Relaxed structures from a DFT study of SiH3Cl adsorbed on Si-terminated PtSi(011) (axes b < a < c)

They can include metastable forms and reference structures, such as a clean host or a free molecule. Learned potentials proposed many of the starting structures, and made any amorphous part.

A slab (ClH3Pt48Si49), relaxed in rev-vdW-DF2 with the first 48 atoms held:
101
Lattice="13.2958 0 0 -5.9615 11.8844 0 0 0 25" pbc="T T F"
Si 6.135 1.099 6
Si 12.101 1.52 6
Si 1.321 4.07 6
Si 7.286 4.491 6
Si -3.494 7.041 6
Si 2.472 7.462 6
Si 4.988 10.012 6
Si -2.342 10.433 6
Pt 3.877 0.831 6.859
Pt 8.06 2.352 6.859
Pt -0.938 3.802 6.859
Pt 3.245 5.323 6.859
Pt 7.544 6.773 6.859
Pt -1.569 8.294 6.859
Pt 2.729 9.744 6.859
Pt 6.912 11.265 6.859
Pt 10.164 0.376 7.21
Pt 1.167 1.826 7.21
Pt 5.35 3.347 7.21
Pt 9.648 4.797 7.21
Pt 0.535 6.318 7.21
Pt 4.834 7.768 7.21
Pt -4.279 9.289 7.21
Pt 0.019 10.739 7.21
Si 7.906 0.108 8.069
Si 10.422 2.658 8.069
Si 3.091 3.079 8.069
Si 5.607 5.629 8.069
Si -1.723 6.051 8.069
Si 0.793 8.601 8.069
Si 6.758 9.022 8.069
Si -4.021 11.572 8.069
Si 4.608 0.151 9.099
Si 7.124 2.701 9.099
Si -0.206 3.122 9.099
Si 2.31 5.672 9.099
Si 8.275 6.093 9.099
Si -2.505 8.643 9.099
Si 3.461 9.065 9.099
Si 5.977 11.615 9.099
Pt 0.567 0.984 9.958
Pt 4.866 2.433 9.958
Pt 9.049 3.955 9.958
Pt 0.051 5.405 9.958
Pt 4.234 6.926 9.958
Pt 8.533 8.376 9.958
Pt -0.58 9.897 9.958
Pt 3.719 11.347 9.958
Pt 6.953 0.473 10.266
Pt 11.176 1.972 10.265
Pt 2.139 3.445 10.266
Pt 6.36 4.942 10.266
Pt -2.676 6.415 10.266
Pt 1.546 7.913 10.267
Pt 5.805 9.387 10.267
Pt -3.267 10.883 10.265
Si 2.844 1.302 11.121
Si 8.942 1.643 11.114
Si -1.968 4.273 11.12
Si 4.128 4.613 11.121
Si 6.511 7.245 11.121
Si -0.685 7.582 11.12
Si 1.698 10.215 11.123
Si 7.797 10.554 11.12
Si -0.432 1.226 12.291
Si 5.533 1.647 12.288
Si 8.04 4.201 12.284
Si 0.719 4.617 12.289
Si 3.231 7.171 12.29
Si 9.201 7.588 12.289
Si -1.58 10.14 12.288
Si 4.387 10.558 12.29
Pt 10.536 0.985 13.036
Pt 1.548 2.43 13.047
Pt 5.717 3.957 13.048
Pt 10.024 5.401 13.05
Pt 0.905 6.927 13.049
Pt -3.905 9.897 13.047
Pt 0.399 11.343 13.05
Pt 5.213 8.371 13.051
Pt 3.58 0.428 13.199
Pt 7.833 1.904 13.195
Pt -1.237 3.4 13.2
Pt 3.02 4.877 13.201
Pt 7.243 6.373 13.2
Pt -1.792 7.845 13.2
Pt 2.431 9.344 13.202
Pt 6.689 10.814 13.197
Si 9.772 3.14 14.143
Si 1.303 0.169 14.167
Si 3.814 2.72 14.163
Si -1 5.692 14.168
Si 4.961 6.116 14.165
Si 7.485 8.663 14.164
Si 0.15 9.087 14.164
Si 2.668 11.64 14.169
H -0.706 1.746 16.165
H 5.633 11.394 16.31
Si 11.807 0.804 17.011
Cl 9.942 1.659 17.355
H 12.461 0.599 18.33

A slab (ClH3Pt48Si49), relaxed in rev-vdW-DF2 with the first 48 atoms held:
101
Lattice="13.2958 0 0 -5.9615 11.8844 0 0 0 25" pbc="T T F"
Si 6.135 1.099 6
Si 12.101 1.52 6
Si 1.321 4.07 6
Si 7.286 4.491 6
Si -3.494 7.041 6
Si 2.472 7.462 6
Si 4.988 10.012 6
Si -2.342 10.433 6
Pt 3.877 0.831 6.859
Pt 8.06 2.352 6.859
Pt -0.938 3.802 6.859
Pt 3.245 5.323 6.859
Pt 7.544 6.773 6.859
Pt -1.569 8.294 6.859
Pt 2.729 9.744 6.859
Pt 6.912 11.265 6.859
Pt 10.164 0.376 7.21
Pt 1.167 1.826 7.21
Pt 5.35 3.347 7.21
Pt 9.648 4.797 7.21
Pt 0.535 6.318 7.21
Pt 4.834 7.768 7.21
Pt -4.279 9.289 7.21
Pt 0.019 10.739 7.21
Si 7.906 0.108 8.069
Si 10.422 2.658 8.069
Si 3.091 3.079 8.069
Si 5.607 5.629 8.069
Si -1.723 6.051 8.069
Si 0.793 8.601 8.069
Si 6.758 9.022 8.069
Si -4.021 11.572 8.069
Si 4.608 0.151 9.099
Si 7.124 2.701 9.099
Si -0.206 3.122 9.099
Si 2.31 5.672 9.099
Si 8.275 6.093 9.099
Si -2.505 8.643 9.099
Si 3.461 9.065 9.099
Si 5.977 11.615 9.099
Pt 0.567 0.984 9.958
Pt 4.866 2.433 9.958
Pt 9.049 3.955 9.958
Pt 0.051 5.405 9.958
Pt 4.234 6.926 9.958
Pt 8.533 8.376 9.958
Pt -0.58 9.897 9.958
Pt 3.719 11.347 9.958
Pt 6.954 0.474 10.263
Pt 11.175 1.97 10.267
Pt 2.139 3.444 10.266
Pt 6.361 4.942 10.264
Pt -2.676 6.416 10.266
Pt 1.547 7.913 10.266
Pt 5.806 9.387 10.266
Pt -3.267 10.883 10.267
Si 2.846 1.301 11.12
Si 8.943 1.641 11.122
Si -1.971 4.273 11.121
Si 4.128 4.614 11.117
Si 6.512 7.244 11.12
Si -0.685 7.583 11.122
Si 1.701 10.214 11.117
Si 7.797 10.554 11.121
Si -0.438 1.228 12.289
Si 5.536 1.645 12.287
Si 8.046 4.198 12.289
Si 0.716 4.62 12.287
Si 3.231 7.171 12.288
Si 9.201 7.59 12.288
Si -1.584 10.141 12.291
Si 4.387 10.56 12.289
Pt 1.542 2.432 13.043
Pt 5.718 3.958 13.041
Pt 10.026 5.402 13.047
Pt 5.213 8.372 13.047
Pt 0.399 11.343 13.032
Pt 10.534 0.985 13.051
Pt 0.905 6.928 13.05
Pt -3.908 9.899 13.051
Pt 3.575 0.43 13.203
Pt 7.837 1.904 13.201
Pt -1.239 3.401 13.2
Pt 3.019 4.879 13.197
Pt 7.243 6.371 13.198
Pt -1.794 7.848 13.2
Pt 2.429 9.342 13.198
Pt 6.688 10.818 13.199
Si 3.811 2.724 14.144
Si 1.293 0.173 14.169
Si 9.777 3.146 14.166
Si -1.001 5.693 14.163
Si 4.963 6.115 14.167
Si 7.482 8.663 14.163
Si 0.151 9.087 14.169
Si 2.668 11.629 14.162
H -1.425 11.597 16.317
H 0.944 11.111 16.732
Cl 6.205 2.042 16.802
Si 5.732 0.048 17.136
H -0.511 11.772 18.587

A slab (ClH3Pt48Si49), relaxed in rev-vdW-DF2 with the first 48 atoms held:
101
Lattice="13.2958 0 0 -5.9615 11.8844 0 0 0 25" pbc="T T F"
Si 6.135 1.099 6
Si 12.101 1.52 6
Si 1.321 4.07 6
Si 7.286 4.491 6
Si -3.494 7.041 6
Si 2.472 7.462 6
Si 4.988 10.012 6
Si -2.342 10.433 6
Pt 3.877 0.831 6.859
Pt 8.06 2.352 6.859
Pt -0.938 3.802 6.859
Pt 3.245 5.323 6.859
Pt 7.544 6.773 6.859
Pt -1.569 8.294 6.859
Pt 2.729 9.744 6.859
Pt 6.912 11.265 6.859
Pt 10.164 0.376 7.21
Pt 1.167 1.826 7.21
Pt 5.35 3.347 7.21
Pt 9.648 4.797 7.21
Pt 0.535 6.318 7.21
Pt 4.834 7.768 7.21
Pt -4.279 9.289 7.21
Pt 0.019 10.739 7.21
Si 7.906 0.108 8.069
Si 10.422 2.658 8.069
Si 3.091 3.079 8.069
Si 5.607 5.629 8.069
Si -1.723 6.051 8.069
Si 0.793 8.601 8.069
Si 6.758 9.022 8.069
Si -4.021 11.572 8.069
Si 4.608 0.151 9.099
Si 7.124 2.701 9.099
Si -0.206 3.122 9.099
Si 2.31 5.672 9.099
Si 8.275 6.093 9.099
Si -2.505 8.643 9.099
Si 3.461 9.065 9.099
Si 5.977 11.615 9.099
Pt 0.567 0.984 9.958
Pt 4.866 2.433 9.958
Pt 9.049 3.955 9.958
Pt 0.051 5.405 9.958
Pt 4.234 6.926 9.958
Pt 8.533 8.376 9.958
Pt -0.58 9.897 9.958
Pt 3.719 11.347 9.958
Pt 6.953 0.473 10.265
Pt 11.176 1.971 10.264
Pt 2.139 3.445 10.266
Pt 6.361 4.942 10.266
Pt -2.676 6.416 10.266
Pt 1.547 7.913 10.267
Pt 5.806 9.387 10.265
Pt -3.268 10.883 10.266
Si 2.845 1.302 11.12
Si 8.942 1.643 11.117
Si -1.969 4.273 11.12
Si 4.129 4.612 11.121
Si 6.512 7.244 11.119
Si -0.685 7.583 11.121
Si 1.698 10.215 11.122
Si 7.796 10.555 11.119
Si -0.435 1.228 12.29
Si 5.534 1.648 12.288
Si 8.045 4.199 12.287
Si 0.718 4.619 12.289
Si 3.231 7.171 12.289
Si 9.203 7.589 12.287
Si -1.581 10.14 12.289
Si 4.387 10.558 12.291
Pt 10.534 0.986 13.038
Pt 1.546 2.432 13.047
Pt 5.719 3.957 13.048
Pt 10.027 5.402 13.046
Pt 0.906 6.928 13.049
Pt 5.214 8.37 13.046
Pt 0.399 11.344 13.047
Pt -3.907 9.898 13.051
Pt 3.579 0.429 13.198
Pt 7.834 1.905 13.197
Pt -1.238 3.401 13.2
Pt 3.021 4.877 13.2
Pt 7.246 6.371 13.198
Pt -1.792 7.847 13.201
Pt 2.43 9.344 13.202
Pt 6.691 10.816 13.195
Si 1.3 0.174 14.164
Si 3.814 2.721 14.163
Si 9.773 3.147 14.16
Si -1 5.692 14.166
Si 4.963 6.117 14.163
Si 7.486 8.659 14.159
Si 0.149 9.087 14.166
Si 2.669 11.638 14.162
H 12.539 1.499 16.356
Cl 5.447 10.74 16.803
H 10.146 1.47 16.875
Si 11.477 0.89 17.202
H 11.786 1.06 18.646

A slab (ClH3Pt48Si49), relaxed in rev-vdW-DF2 with the first 48 atoms held:
101
Lattice="13.2958 0 0 -5.9615 11.8844 0 0 0 25" pbc="T T F"
Si 6.135 1.099 6
Si 12.101 1.52 6
Si 1.321 4.07 6
Si 7.286 4.491 6
Si -3.494 7.041 6
Si 2.472 7.462 6
Si 4.988 10.012 6
Si -2.342 10.433 6
Pt 3.877 0.831 6.859
Pt 8.06 2.352 6.859
Pt -0.938 3.802 6.859
Pt 3.245 5.323 6.859
Pt 7.544 6.773 6.859
Pt -1.569 8.294 6.859
Pt 2.729 9.744 6.859
Pt 6.912 11.265 6.859
Pt 10.164 0.376 7.21
Pt 1.167 1.826 7.21
Pt 5.35 3.347 7.21
Pt 9.648 4.797 7.21
Pt 0.535 6.318 7.21
Pt 4.834 7.768 7.21
Pt -4.279 9.289 7.21
Pt 0.019 10.739 7.21
Si 7.906 0.108 8.069
Si 10.422 2.658 8.069
Si 3.091 3.079 8.069
Si 5.607 5.629 8.069
Si -1.723 6.051 8.069
Si 0.793 8.601 8.069
Si 6.758 9.022 8.069
Si -4.021 11.572 8.069
Si 4.608 0.151 9.099
Si 7.124 2.701 9.099
Si -0.206 3.122 9.099
Si 2.31 5.672 9.099
Si 8.275 6.093 9.099
Si -2.505 8.643 9.099
Si 3.461 9.065 9.099
Si 5.977 11.615 9.099
Pt 0.567 0.984 9.958
Pt 4.866 2.433 9.958
Pt 9.049 3.955 9.958
Pt 0.051 5.405 9.958
Pt 4.234 6.926 9.958
Pt 8.533 8.376 9.958
Pt -0.58 9.897 9.958
Pt 3.719 11.347 9.958
Pt 6.954 0.475 10.265
Pt 11.174 1.969 10.266
Pt 2.138 3.445 10.265
Pt 6.361 4.942 10.266
Pt -2.675 6.416 10.267
Pt 1.546 7.913 10.265
Pt 5.806 9.386 10.267
Pt -3.267 10.884 10.267
Si 2.844 1.303 11.12
Si 8.942 1.643 11.12
Si -1.971 4.273 11.12
Si 4.129 4.611 11.121
Si 6.513 7.243 11.121
Si -0.685 7.583 11.123
Si 1.7 10.215 11.114
Si 7.798 10.554 11.121
Si -0.436 1.228 12.289
Si 5.531 1.649 12.291
Si 8.046 4.198 12.289
Si 0.718 4.619 12.288
Si 3.232 7.169 12.288
Si 9.203 7.589 12.29
Si -1.584 10.14 12.29
Si 4.393 10.555 12.283
Pt 1.543 2.433 13.047
Pt 5.719 3.96 13.047
Pt 10.027 5.4 13.049
Pt 0.905 6.928 13.05
Pt 5.215 8.37 13.048
Pt 0.398 11.345 13.036
Pt 10.536 0.983 13.05
Pt -3.909 9.898 13.051
Pt 3.574 0.429 13.197
Pt 7.835 1.905 13.199
Pt -1.239 3.401 13.2
Pt 3.018 4.877 13.199
Pt 7.246 6.372 13.201
Pt -1.792 7.848 13.202
Pt 2.431 9.341 13.195
Pt 6.691 10.817 13.2
Si 2.667 11.628 14.137
Si 1.295 0.176 14.164
Si 3.808 2.726 14.168
Si 9.777 3.143 14.169
Si -0.999 5.693 14.164
Si 4.962 6.113 14.163
Si 7.484 8.662 14.165
Si 0.153 9.089 14.171
H 6.186 1.716 16.132
H -1.29 11.682 16.313
Si 5.721 0.599 16.997
Cl 1.386 11.236 17.353
H 5.242 1.103 18.312
